Relaxed structures from a DFT study of the etch step (*O)2Si(OH)2 + HI(g) → (*O)2SiI(OH) + H2O(g) (HI replacing OH) on α-quartz SiO2(0001) with 9.7 geminal silanols per nm²

They can include metastable forms and reference structures, such as a clean host or a free molecule. Learned potentials proposed many of the starting structures, and made any amorphous part.

A slab (H29IO84Si35), relaxed in r2SCAN+rVV10 with the first 56 atoms held:
149
Lattice="12.8783 0 0 -6.4392 11.153 0 0 0 25" pbc="T T F"
O 4.898 0.035 6
H 0.004 0.703 6.009
O 0.299 1.628 6
H 8.283 2.296 6.009
O 8.578 3.221 6
H 3.683 3.89 6.009
O 3.978 4.815 6
H -0.916 5.483 6.009
O -0.621 6.408 6
H 7.363 7.076 6.009
O 7.658 8.001 6
H 2.764 8.669 6.009
O 3.058 9.595 6
H -1.836 10.263 6.009
H 6.634 0.006 6.192
H 2.035 1.599 6.192
H 10.314 3.192 6.192
H 5.714 4.786 6.192
H 1.115 6.379 6.192
H -3.484 7.972 6.192
H 4.794 9.565 6.192
O 7.541 0.274 6.441
O 2.942 1.867 6.441
O -1.658 3.46 6.441
O 6.621 5.053 6.441
O 2.022 6.647 6.441
O -2.578 8.24 6.441
O 5.701 9.833 6.441
Si 4.106 0.968 7.098
Si -0.493 2.562 7.098
Si 7.786 4.155 7.098
Si 3.187 5.748 7.098
Si -1.413 7.341 7.098
Si 6.866 8.935 7.098
Si 2.267 10.528 7.098
O 9.677 0.513 7.697
O 5.077 2.107 7.697
O 0.478 3.7 7.697
O 8.757 5.293 7.697
O 4.157 6.887 7.697
O -0.442 8.48 7.697
O -5.042 10.073 7.697
O -0.869 1.538 8.291
O 7.41 3.131 8.291
O 2.81 4.724 8.291
O -1.789 6.317 8.291
O 6.49 7.911 8.291
O 1.891 9.504 8.291
O -2.709 11.097 8.291
Si 10.744 0.739 8.89
Si 6.144 2.333 8.89
Si 1.545 3.926 8.89
Si -3.054 5.519 8.89
Si 5.225 7.113 8.89
Si 0.625 8.706 8.89
Si -3.974 10.299 8.89
O 6.606 0.912 9.494
O 2.023 2.517 9.508
O 10.289 4.095 9.482
O 5.695 5.691 9.479
O 1.093 7.286 9.484
O -3.493 8.885 9.492
O 4.801 10.469 9.457
O 10.069 1.565 10.099
O 5.463 3.166 10.094
O 0.857 4.771 10.091
O 9.159 6.361 10.099
O 4.534 7.941 10.088
O -0.053 9.538 10.099
O -4.657 11.138 10.089
Si 1.746 1.472 10.712
Si 10.021 3.062 10.695
Si 5.424 4.661 10.692
Si 0.826 6.263 10.705
Si -3.762 7.855 10.708
Si 4.495 9.443 10.664
Si -0.108 11.031 10.706
O 3.029 9.686 11.286
O 4.877 0.067 11.382
O 0.287 1.681 11.375
O 8.559 3.252 11.356
O 3.975 4.867 11.374
O -0.605 6.501 11.418
O 7.656 8.065 11.369
O 7.463 0.115 11.838
O 2.878 1.68 11.85
O -1.717 3.307 11.814
O 6.571 4.902 11.803
O 1.981 6.502 11.811
O -2.628 8.099 11.838
O 5.609 9.661 11.811
Si 2.352 10.586 12.443
Si 4.167 0.976 12.517
Si -0.42 2.623 12.483
Si 7.862 4.203 12.463
Si 3.27 5.813 12.481
Si -1.333 7.428 12.53
Si 6.919 8.999 12.466
O 9.852 0.529 12.961
O 5.239 2.058 13.042
O 0.654 3.714 12.987
O 8.955 5.28 12.952
O 4.341 6.905 12.987
O -4.929 10.134 12.959
O -0.291 8.525 13.093
O 1.971 9.685 13.723
O 3.707 0.112 13.809
O -0.88 1.798 13.794
O 7.397 3.389 13.777
O 2.813 4.989 13.792
O -1.812 6.579 13.819
O 6.498 8.165 13.786
Si 10.746 0.89 14.267
Si 6.172 2.472 14.3
Si 1.568 4.077 14.278
Si -3.054 5.648 14.271
Si 5.256 7.254 14.279
Si 0.729 8.839 14.316
Si -4.05 10.457 14.28
O 6.958 1.265 15.032
O 2.313 2.838 14.997
O -2.314 4.412 15.002
O 6.002 5.995 14.972
O 1.418 7.561 15.021
H -3.905 8.229 15.025
O 5.047 10.795 14.984
O -3.539 9.141 15.071
H 6.604 0.372 15.237
H 1.899 1.965 15.174
H 10.161 3.538 15.18
H 5.591 5.129 15.17
H 7.892 6.281 15.231
O 8.838 6.527 15.239
H 1.002 6.686 15.174
H 4.643 9.927 15.178
H 0.563 0.08 15.302
O 1.514 0.286 15.252
H 8.857 1.593 15.262
O 9.815 1.784 15.268
H 4.293 3.189 15.291
O 5.248 3.382 15.299
H -0.314 4.787 15.285
O 0.641 4.979 15.282
H 3.393 7.925 15.318
O 4.342 8.138 15.306
O 0.003 9.83 15.391
H -0.432 9.444 16.17
H -2.788 8.892 16.647
I -1.899 8.445 17.97

A slab (H29IO84Si35), relaxed in r2SCAN+rVV10 with the first 56 atoms held:
149
Lattice="12.8783 0 0 -6.4392 11.153 0 0 0 25" pbc="T T F"
O 4.898 0.035 6
H 0.004 0.703 6.009
O 0.299 1.628 6
H 8.283 2.296 6.009
O 8.578 3.221 6
H 3.683 3.89 6.009
O 3.978 4.815 6
H -0.916 5.483 6.009
O -0.621 6.408 6
H 7.363 7.076 6.009
O 7.658 8.001 6
H 2.764 8.669 6.009
O 3.058 9.595 6
H -1.836 10.263 6.009
H 6.634 0.006 6.192
H 2.035 1.599 6.192
H 10.314 3.192 6.192
H 5.714 4.786 6.192
H 1.115 6.379 6.192
H -3.484 7.972 6.192
H 4.794 9.565 6.192
O 7.541 0.274 6.441
O 2.942 1.867 6.441
O -1.658 3.46 6.441
O 6.621 5.053 6.441
O 2.022 6.647 6.441
O -2.578 8.24 6.441
O 5.701 9.833 6.441
Si 4.106 0.968 7.098
Si -0.493 2.562 7.098
Si 7.786 4.155 7.098
Si 3.187 5.748 7.098
Si -1.413 7.341 7.098
Si 6.866 8.935 7.098
Si 2.267 10.528 7.098
O 9.677 0.513 7.697
O 5.077 2.107 7.697
O 0.478 3.7 7.697
O 8.757 5.293 7.697
O 4.157 6.887 7.697
O -0.442 8.48 7.697
O -5.042 10.073 7.697
O -0.869 1.538 8.291
O 7.41 3.131 8.291
O 2.81 4.724 8.291
O -1.789 6.317 8.291
O 6.49 7.911 8.291
O 1.891 9.504 8.291
O -2.709 11.097 8.291
Si 10.744 0.739 8.89
Si 6.144 2.333 8.89
Si 1.545 3.926 8.89
Si -3.054 5.519 8.89
Si 5.225 7.113 8.89
Si 0.625 8.706 8.89
Si -3.974 10.299 8.89
O 6.615 0.912 9.484
O 2.018 2.507 9.487
O 10.296 4.099 9.483
O 5.696 5.692 9.483
O 1.097 7.286 9.484
O -3.503 8.879 9.486
O 4.779 10.472 9.482
O 10.066 1.574 10.096
O 5.467 3.167 10.096
O 0.865 4.761 10.095
O 9.147 6.353 10.096
O 4.546 7.947 10.095
O -0.053 9.541 10.095
O -4.651 11.135 10.095
Si 1.751 1.475 10.701
Si 10.028 3.068 10.698
Si 5.427 4.662 10.698
Si 0.828 6.255 10.699
Si -3.772 7.848 10.699
Si 4.508 9.442 10.697
Si -0.093 11.035 10.7
O 4.897 0.09 11.38
O 0.299 1.683 11.379
O 8.576 3.276 11.375
O 3.976 4.87 11.376
O -0.623 6.465 11.378
O 7.653 8.051 11.374
O 3.056 9.652 11.37
O 7.491 0.121 11.817
O 2.894 1.712 11.82
O -1.706 3.307 11.815
O 6.571 4.9 11.815
O 1.972 6.493 11.816
O -2.63 8.086 11.82
O 5.65 9.678 11.816
Si 4.188 1.029 12.491
Si -0.409 2.628 12.485
Si 7.869 4.22 12.482
Si 3.269 5.813 12.484
Si -1.33 7.407 12.486
Si 6.947 8.994 12.482
Si 2.351 10.594 12.481
O 9.858 0.537 12.984
O 5.258 2.121 13.003
O 0.66 3.724 12.988
O 8.94 5.315 12.984
O 4.339 6.909 12.986
O -0.262 8.504 12.991
O -4.858 10.086 12.984
O 3.733 0.195 13.799
O -0.863 1.803 13.799
O 7.418 3.395 13.796
O 2.82 4.988 13.798
O -1.782 6.582 13.801
O 6.498 8.171 13.799
O 1.907 9.761 13.792
Si 10.765 0.896 14.28
Si 6.175 2.484 14.29
Si 1.571 4.08 14.283
Si -3.033 5.674 14.281
Si 5.247 7.265 14.282
Si 0.658 8.857 14.28
Si -3.962 10.453 14.284
O 6.934 1.24 14.994
O 2.315 2.831 14.991
O -2.296 4.425 14.997
O 5.987 6.015 14.994
O 1.4 7.603 14.983
O -3.24 9.21 15.03
O 5.066 10.798 14.991
H 6.515 0.385 15.22
H 1.904 1.969 15.199
H 10.174 3.556 15.182
H 5.581 5.145 15.18
H 0.989 6.738 15.179
H -3.638 8.328 15.177
H 4.658 9.93 15.18
H 0.583 0.006 15.253
O 1.538 0.197 15.28
H 8.884 1.594 15.279
O 9.838 1.792 15.287
H 4.307 3.172 15.316
O 5.258 3.385 15.302
H -0.307 4.78 15.286
O 0.646 4.976 15.292
H 7.962 6.375 15.274
O 8.916 6.574 15.283
H 3.369 7.967 15.283
O 4.323 8.163 15.29
H -1.208 9.574 15.302
O -0.253 9.754 15.298
H -3.128 10.654 17.54
I 4.285 0.77 17.762

A slab (H29IO84Si35), relaxed in r2SCAN+rVV10 with the first 56 atoms held:
149
Lattice="12.8783 0 0 -6.4392 11.153 0 0 0 25" pbc="T T F"
O 4.898 0.035 6
H 0.004 0.703 6.009
O 0.299 1.628 6
H 8.283 2.296 6.009
O 8.578 3.221 6
H 3.683 3.89 6.009
O 3.978 4.815 6
H -0.916 5.483 6.009
O -0.621 6.408 6
H 7.363 7.076 6.009
O 7.658 8.001 6
H 2.764 8.669 6.009
O 3.058 9.595 6
H -1.836 10.263 6.009
H 6.634 0.006 6.192
H 2.035 1.599 6.192
H 10.314 3.192 6.192
H 5.714 4.786 6.192
H 1.115 6.379 6.192
H -3.484 7.972 6.192
H 4.794 9.565 6.192
O 7.541 0.274 6.441
O 2.942 1.867 6.441
O -1.658 3.46 6.441
O 6.621 5.053 6.441
O 2.022 6.647 6.441
O -2.578 8.24 6.441
O 5.701 9.833 6.441
Si 4.106 0.968 7.098
Si -0.493 2.562 7.098
Si 7.786 4.155 7.098
Si 3.187 5.748 7.098
Si -1.413 7.341 7.098
Si 6.866 8.935 7.098
Si 2.267 10.528 7.098
O 9.677 0.513 7.697
O 5.077 2.107 7.697
O 0.478 3.7 7.697
O 8.757 5.293 7.697
O 4.157 6.887 7.697
O -0.442 8.48 7.697
O -5.042 10.073 7.697
O -0.869 1.538 8.291
O 7.41 3.131 8.291
O 2.81 4.724 8.291
O -1.789 6.317 8.291
O 6.49 7.911 8.291
O 1.891 9.504 8.291
O -2.709 11.097 8.291
Si 10.744 0.739 8.89
Si 6.144 2.333 8.89
Si 1.545 3.926 8.89
Si -3.054 5.519 8.89
Si 5.225 7.113 8.89
Si 0.625 8.706 8.89
Si -3.974 10.299 8.89
O 6.596 0.909 9.496
O 2.028 2.519 9.511
O 10.286 4.096 9.483
O 5.706 5.696 9.482
O 1.12 7.285 9.46
O -3.491 8.888 9.504
O 4.795 10.473 9.472
O 10.062 1.576 10.096
O 5.472 3.173 10.097
O 0.847 4.767 10.082
O 9.157 6.358 10.101
O 4.52 7.94 10.078
O -0.052 9.53 10.103
O -4.662 11.138 10.085
Si 1.742 1.47 10.707
Si 10.019 3.072 10.704
Si 5.43 4.669 10.698
Si 0.82 6.266 10.675
Si -3.78 7.85 10.709
Si 4.471 9.436 10.667
Si -0.115 11.025 10.706
O -0.631 6.538 11.326
O 7.625 8.055 11.342
O 3 9.678 11.278
O 4.863 0.045 11.376
O 0.283 1.679 11.367
O 8.579 3.295 11.401
O 3.974 4.885 11.363
O 7.452 0.118 11.84
O -1.708 3.317 11.814
O 6.569 4.913 11.819
O 1.942 6.486 11.813
O 5.574 9.636 11.829
O 2.87 1.666 11.853
O -2.671 8.077 11.873
Si 2.334 10.576 12.444
Si 4.156 0.952 12.514
Si -0.418 2.621 12.479
Si 7.847 4.223 12.513
Si 3.255 5.825 12.468
Si -1.336 7.408 12.492
Si 6.881 8.951 12.463
O 9.85 0.504 12.961
O 5.234 2.017 13.049
O 0.66 3.705 12.985
O 4.283 6.958 12.962
O -4.967 10.095 12.953
O 8.907 5.313 13.057
O -0.315 8.514 13.074
O -1.731 6.473 13.746
O 1.942 9.676 13.722
O 3.676 0.077 13.798
O -0.881 1.787 13.782
O 7.367 3.369 13.791
O 2.824 4.979 13.777
O 6.494 8.094 13.774
Si 10.753 0.869 14.259
Si 6.161 2.432 14.316
Si 1.587 4.063 14.267
Si -2.975 5.599 14.296
Si 5.211 7.229 14.273
Si 0.705 8.817 14.302
Si -4.101 10.459 14.257
O 6.981 1.225 15.016
O 2.332 2.811 14.969
O -2.25 4.342 15.005
O 5.819 5.927 14.963
O 1.398 7.536 14.995
H -3.972 8.204 14.97
O 5.066 10.785 14.98
O -3.615 9.118 15.069
O 1.474 0.272 15.243
H 6.618 0.345 15.248
H 1.893 1.958 15.168
H 10.211 3.47 15.178
H 5.396 5.073 15.156
H 0.991 6.659 15.154
H 4.676 9.901 15.154
H 0.52 0.067 15.291
H 8.863 1.576 15.252
O 9.822 1.763 15.263
H 4.251 3.073 15.29
O 5.204 3.273 15.336
H -0.287 4.734 15.292
O 0.664 4.943 15.294
H 3.396 7.983 15.328
O 4.342 8.197 15.275
O 9.023 6.491 15.351
O -0.03 9.793 15.386
H -0.501 9.397 16.139
H -3.53 6.531 16.261
H -2.957 8.98 16.356
I -2.15 8.482 17.822

A slab (H29IO84Si35), relaxed in r2SCAN+rVV10 with the first 56 atoms held:
149
Lattice="12.8783 0 0 -6.4392 11.153 0 0 0 25" pbc="T T F"
O 4.898 0.035 6
H 0.004 0.703 6.009
O 0.299 1.628 6
H 8.283 2.296 6.009
O 8.578 3.221 6
H 3.683 3.89 6.009
O 3.978 4.815 6
H -0.916 5.483 6.009
O -0.621 6.408 6
H 7.363 7.076 6.009
O 7.658 8.001 6
H 2.764 8.669 6.009
O 3.058 9.595 6
H -1.836 10.263 6.009
H 6.634 0.006 6.192
H 2.035 1.599 6.192
H 10.314 3.192 6.192
H 5.714 4.786 6.192
H 1.115 6.379 6.192
H -3.484 7.972 6.192
H 4.794 9.565 6.192
O 7.541 0.274 6.441
O 2.942 1.867 6.441
O -1.658 3.46 6.441
O 6.621 5.053 6.441
O 2.022 6.647 6.441
O -2.578 8.24 6.441
O 5.701 9.833 6.441
Si 4.106 0.968 7.098
Si -0.493 2.562 7.098
Si 7.786 4.155 7.098
Si 3.187 5.748 7.098
Si -1.413 7.341 7.098
Si 6.866 8.935 7.098
Si 2.267 10.528 7.098
O 9.677 0.513 7.697
O 5.077 2.107 7.697
O 0.478 3.7 7.697
O 8.757 5.293 7.697
O 4.157 6.887 7.697
O -0.442 8.48 7.697
O -5.042 10.073 7.697
O -0.869 1.538 8.291
O 7.41 3.131 8.291
O 2.81 4.724 8.291
O -1.789 6.317 8.291
O 6.49 7.911 8.291
O 1.891 9.504 8.291
O -2.709 11.097 8.291
Si 10.744 0.739 8.89
Si 6.144 2.333 8.89
Si 1.545 3.926 8.89
Si -3.054 5.519 8.89
Si 5.225 7.113 8.89
Si 0.625 8.706 8.89
Si -3.974 10.299 8.89
O 6.614 0.913 9.486
O 2.02 2.508 9.487
O 10.298 4.098 9.481
O 5.696 5.693 9.485
O 1.098 7.287 9.487
O -3.502 8.879 9.485
O 4.778 10.471 9.48
O 10.064 1.572 10.095
O 5.467 3.167 10.096
O 0.865 4.763 10.094
O 9.147 6.353 10.096
O 4.543 7.946 10.094
O -0.053 9.542 10.095
O -4.65 11.136 10.095
Si 1.752 1.476 10.701
Si 10.025 3.068 10.695
Si 5.426 4.662 10.699
Si 0.829 6.256 10.702
Si -3.771 7.848 10.699
Si 4.503 9.441 10.693
Si -0.093 11.036 10.702
O 4.898 0.091 11.386
O 0.299 1.685 11.376
O 8.571 3.278 11.365
O 3.974 4.868 11.376
O -0.622 6.468 11.381
O 7.652 8.053 11.37
O 3.051 9.652 11.366
O 7.492 0.123 11.818
O 2.895 1.713 11.821
O -1.713 3.303 11.816
O 6.568 4.899 11.818
O 1.973 6.491 11.82
O -2.63 8.086 11.819
O 5.645 9.677 11.813
Si 4.187 1.029 12.497
Si -0.412 2.628 12.481
Si 7.869 4.219 12.478
Si 3.269 5.807 12.488
Si -1.332 7.408 12.489
Si 6.943 8.996 12.476
Si 2.351 10.592 12.48
O 9.864 0.531 12.983
O 5.254 2.118 13.016
O 0.65 3.731 12.981
O 8.94 5.314 12.979
O 4.34 6.9 12.993
O -0.267 8.506 12.998
O -4.868 10.097 12.973
O 3.724 0.195 13.802
O -0.857 1.8 13.797
O 7.428 3.386 13.79
O 2.818 4.976 13.799
O -1.784 6.577 13.8
O 6.498 8.174 13.794
O 1.907 9.76 13.792
Si 10.772 0.89 14.278
Si 6.183 2.485 14.294
Si 1.56 4.079 14.279
Si -3.033 5.667 14.278
Si 5.253 7.265 14.284
Si 0.659 8.856 14.284
Si -3.96 10.431 14.273
O 6.931 1.239 15.005
O 2.279 2.816 14.99
O -2.292 4.416 14.987
O 6 6.023 14.999
O 1.401 7.601 14.984
O -3.229 9.179 14.986
O 5.079 10.793 14.986
H 6.515 0.379 15.216
H 1.853 1.958 15.169
H 10.177 3.549 15.18
H 5.598 5.149 15.186
H 0.989 6.735 15.178
H -3.637 8.309 15.173
H 4.67 9.924 15.176
O 1.534 0.152 15.295
H 8.891 1.583 15.282
O 9.846 1.78 15.29
O 5.287 3.412 15.301
H -0.313 4.788 15.284
O 0.641 4.984 15.285
H 7.96 6.36 15.278
O 8.914 6.557 15.287
H 3.375 7.969 15.284
O 4.329 8.167 15.289
H -1.193 9.572 15.341
O -0.241 9.76 15.306
H -5.862 11.112 15.258
H 4.351 3.169 15.391
H 2.743 0.322 17.172
I 4.166 0.747 17.815

A slab (H27IO83Si35), relaxed in r2SCAN+rVV10 with the first 56 atoms held:
146
Lattice="12.8783 0 0 -6.4392 11.153 0 0 0 25" pbc="T T F"
O 4.898 0.035 6
H 0.004 0.703 6.009
O 0.299 1.628 6
H 8.283 2.296 6.009
O 8.578 3.221 6
H 3.683 3.89 6.009
O 3.978 4.815 6
H -0.916 5.483 6.009
O -0.621 6.408 6
H 7.363 7.076 6.009
O 7.658 8.001 6
H 2.764 8.669 6.009
O 3.058 9.595 6
H -1.836 10.263 6.009
H 6.634 0.006 6.192
H 2.035 1.599 6.192
H 10.314 3.192 6.192
H 5.714 4.786 6.192
H 1.115 6.379 6.192
H -3.484 7.972 6.192
H 4.794 9.565 6.192
O 7.541 0.274 6.441
O 2.942 1.867 6.441
O -1.658 3.46 6.441
O 6.621 5.053 6.441
O 2.022 6.647 6.441
O -2.578 8.24 6.441
O 5.701 9.833 6.441
Si 4.106 0.968 7.098
Si -0.493 2.562 7.098
Si 7.786 4.155 7.098
Si 3.187 5.748 7.098
Si -1.413 7.341 7.098
Si 6.866 8.935 7.098
Si 2.267 10.528 7.098
O 9.677 0.513 7.697
O 5.077 2.107 7.697
O 0.478 3.7 7.697
O 8.757 5.293 7.697
O 4.157 6.887 7.697
O -0.442 8.48 7.697
O -5.042 10.073 7.697
O -0.869 1.538 8.291
O 7.41 3.131 8.291
O 2.81 4.724 8.291
O -1.789 6.317 8.291
O 6.49 7.911 8.291
O 1.891 9.504 8.291
O -2.709 11.097 8.291
Si 10.744 0.739 8.89
Si 6.144 2.333 8.89
Si 1.545 3.926 8.89
Si -3.054 5.519 8.89
Si 5.225 7.113 8.89
Si 0.625 8.706 8.89
Si -3.974 10.299 8.89
O 6.599 0.911 9.498
O 2.025 2.511 9.49
O 10.292 4.095 9.475
O 5.699 5.688 9.466
O 1.067 7.279 9.486
O -3.493 8.885 9.493
O 4.8 10.472 9.471
O 10.071 1.566 10.098
O 5.465 3.168 10.095
O 0.864 4.763 10.099
O 9.157 6.36 10.097
O 4.553 7.945 10.097
O -0.056 9.536 10.097
O -4.648 11.136 10.097
Si 1.753 1.477 10.701
Si 10.034 3.065 10.693
Si 5.436 4.667 10.687
Si 0.819 6.256 10.712
Si -3.75 7.852 10.709
Si 4.522 9.445 10.686
Si -0.108 11.026 10.707
O 3.058 9.67 11.324
O 4.881 0.059 11.399
O 0.304 1.683 11.378
O 8.575 3.252 11.36
O 3.99 4.884 11.372
O 7.676 8.067 11.385
O -0.603 6.456 11.456
O 7.47 0.1 11.831
O 2.896 1.706 11.826
O -1.687 3.315 11.793
O 6.592 4.914 11.787
O 1.991 6.522 11.792
O -2.607 8.087 11.827
O 5.653 9.671 11.82
Si 4.183 1.014 12.5
Si -0.405 2.629 12.485
Si 7.879 4.218 12.457
Si 3.287 5.848 12.463
Si 6.944 8.983 12.495
Si 2.351 10.579 12.455
Si -1.349 7.387 12.555
O 8.982 5.289 12.937
O 9.834 0.538 12.968
O 5.269 2.081 13.017
O 0.691 3.694 13.001
O 4.35 6.946 12.968
O -4.875 10.088 13.019
O -0.305 8.489 13.11
O 1.956 9.699 13.748
O 3.69 0.2 13.824
O -0.882 1.777 13.769
O 7.408 3.41 13.771
O 2.829 5.038 13.781
O 6.508 8.15 13.801
O -1.863 6.578 13.855
Si 10.751 0.874 14.258
Si 6.189 2.489 14.292
Si 1.589 4.133 14.279
Si -2.992 5.487 14.278
Si 5.254 7.252 14.283
Si 0.713 8.844 14.321
Si -4.106 10.639 14.323
O -2.045 4.249 14.748
O 5.082 10.777 14.943
O 6.981 1.279 15.014
O 5.965 5.977 14.968
O 1.42 7.588 15.044
O 1.359 0.517 15.116
O 2.354 2.938 15.056
H 10.412 3.45 15.124
H 0.419 0.25 15.162
H 6.623 0.388 15.213
H 1.892 2.091 15.23
H -0.325 4.806 15.185
O 0.626 5.033 15.245
H 5.549 5.114 15.164
H 1.008 6.707 15.187
H 4.689 9.91 15.171
H 8.889 1.609 15.285
O 9.855 1.743 15.308
H 4.286 3.184 15.276
O 5.244 3.369 15.294
H 7.972 6.016 15.329
H 3.394 7.947 15.321
O 4.345 8.153 15.303
O -0.053 9.844 15.369
O 8.912 5.854 15.507
H -0.953 9.602 15.641
I -3.45 8.993 15.983

A slab (H27IO83Si35), relaxed in r2SCAN+rVV10 with the first 56 atoms held:
146
Lattice="12.8783 0 0 -6.4392 11.153 0 0 0 25" pbc="T T F"
O 4.898 0.035 6
H 0.004 0.703 6.009
O 0.299 1.628 6
H 8.283 2.296 6.009
O 8.578 3.221 6
H 3.683 3.89 6.009
O 3.978 4.815 6
H -0.916 5.483 6.009
O -0.621 6.408 6
H 7.363 7.076 6.009
O 7.658 8.001 6
H 2.764 8.669 6.009
O 3.058 9.595 6
H -1.836 10.263 6.009
H 6.634 0.006 6.192
H 2.035 1.599 6.192
H 10.314 3.192 6.192
H 5.714 4.786 6.192
H 1.115 6.379 6.192
H -3.484 7.972 6.192
H 4.794 9.565 6.192
O 7.541 0.274 6.441
O 2.942 1.867 6.441
O -1.658 3.46 6.441
O 6.621 5.053 6.441
O 2.022 6.647 6.441
O -2.578 8.24 6.441
O 5.701 9.833 6.441
Si 4.106 0.968 7.098
Si -0.493 2.562 7.098
Si 7.786 4.155 7.098
Si 3.187 5.748 7.098
Si -1.413 7.341 7.098
Si 6.866 8.935 7.098
Si 2.267 10.528 7.098
O 9.677 0.513 7.697
O 5.077 2.107 7.697
O 0.478 3.7 7.697
O 8.757 5.293 7.697
O 4.157 6.887 7.697
O -0.442 8.48 7.697
O -5.042 10.073 7.697
O -0.869 1.538 8.291
O 7.41 3.131 8.291
O 2.81 4.724 8.291
O -1.789 6.317 8.291
O 6.49 7.911 8.291
O 1.891 9.504 8.291
O -2.709 11.097 8.291
Si 10.744 0.739 8.89
Si 6.144 2.333 8.89
Si 1.545 3.926 8.89
Si -3.054 5.519 8.89
Si 5.225 7.113 8.89
Si 0.625 8.706 8.89
Si -3.974 10.299 8.89
O 6.606 0.906 9.48
O 2.017 2.507 9.492
O 10.298 4.106 9.5
O 5.698 5.692 9.483
O 1.108 7.283 9.464
O -3.503 8.882 9.49
O 4.794 10.477 9.483
O 10.06 1.574 10.089
O 5.466 3.164 10.096
O 0.874 4.76 10.097
O 9.135 6.364 10.09
O 4.56 7.954 10.1
O -0.07 9.53 10.091
O -4.652 11.133 10.098
Si 1.734 1.474 10.703
Si 10.019 3.063 10.704
Si 5.425 4.66 10.695
Si 0.837 6.26 10.682
Si -3.765 7.854 10.709
Si 4.523 9.452 10.701
Si -0.121 11.025 10.687
O 4.861 0.087 11.354
O 0.279 1.68 11.367
O 8.556 3.265 11.357
O 3.967 4.863 11.358
O -0.614 6.464 11.351
O 7.688 8.099 11.43
O 3.064 9.675 11.358
O 7.445 0.095 11.819
O 2.863 1.7 11.842
O -1.727 3.286 11.838
O 6.563 4.894 11.819
O 1.983 6.517 11.792
O -2.604 8.08 11.811
O 5.661 9.694 11.828
Si 4.17 1.018 12.482
Si -0.435 2.586 12.503
Si 7.856 4.196 12.479
Si 3.272 5.822 12.459
Si -1.314 7.387 12.479
Si 6.939 9.018 12.535
Si 2.334 10.606 12.461
O 9.778 0.612 12.943
O 5.236 2.108 12.996
O 0.631 3.684 13.018
O 8.94 5.277 12.984
O 4.36 6.892 12.968
O -0.242 8.472 12.996
O -4.893 10.124 13.106
O 3.754 0.164 13.8
O -0.881 1.721 13.791
O 7.407 3.361 13.786
O 2.793 5.002 13.765
O -1.746 6.503 13.76
O 6.478 8.166 13.823
O 1.929 9.748 13.773
Si 10.703 0.863 14.259
Si 6.158 2.463 14.284
Si 1.555 4.104 14.277
Si -2.994 5.605 14.258
Si 5.249 7.225 14.289
Si 0.692 8.837 14.27
Si -3.809 10.274 14.297
O -2.969 8.958 14.712
O 4.85 10.69 14.925
O 6.896 1.214 14.998
O 2.356 2.889 15.002
O -2.254 4.359 14.968
O 6.031 5.973 14.954
O 1.432 7.58 14.973
H -3.409 8.142 15.047
H 4.418 9.843 15.125
H 6.5 0.341 15.186
H 10.216 3.485 15.159
H 5.619 5.114 15.178
H 0.998 6.729 15.183
H 8.878 1.622 15.305
O 9.831 1.814 15.274
H 4.287 3.195 15.283
O 5.246 3.367 15.296
H -0.332 4.782 15.265
O 0.624 4.973 15.3
H 8.025 6.358 15.271
O 8.987 6.512 15.289
H 3.329 7.819 15.279
O 4.28 8.033 15.323
H -1.168 9.491 15.276
O -0.223 9.724 15.297
H 1.893 2.184 15.48
I -4.894 11.025 16.36
